Relaxed structures: BaPbAsI

In BaPbAsI, every As atom was replaced by P or Sb. Each began in the structure of BaPbAsI, and the atoms and the lattice relaxed within its symmetry.

BaPbPI (Pmm2), held on the lattice of BaPbAsI, relaxed in PBE (VASP):
{"group": "Pmm2", "cell": {"a": 4.503, "b": 5.456, "c": 8.382}, "sites": [["Ba", "1a", 0, 0, 0.4907], ["I", "1c", 0.5, 0, 0.1889], ["P", "1b", 0, 0.5, 0.6805], ["Pb", "1d", 0.5, 0.5, 0.8761]]}
